Relaxed surfaces of In2P3S6Nb6 (P-62m)

Miller indices refer to the conventional cell with roughly a = 5.8 Å, c = 11.3 Å. A slab's termination, or an adsorbate's site, needn't be the most stable one. Unless it was free, the lattice is the bulk crystal's, which may come from another functional.

A (0001) slab (2 In, 6 Nb, 3 P and 6 S atoms), relaxed in r2SCAN with the first 9 atoms held:
17
Lattice="5.806 0 0 -2.903 5.0281 0 0 0 23.6545" pbc="T T F"
S 1.931 0 9.83
S -0.965 1.672 9.83
S 1.938 3.356 9.83
Nb 0 0 11.397
Nb 2.903 1.676 11.398
Nb 0 3.352 11.398
P 1.934 0 13.047
P -0.967 1.675 13.047
P 1.936 3.354 13.047
In 2.903 1.676 7.777
In 0 3.352 7.777
Nb 0 0 14.733
Nb 2.903 1.676 14.727
Nb 0 3.352 14.727
S 1.935 0 16.272
S -0.967 1.676 16.272
S 1.936 3.352 16.272
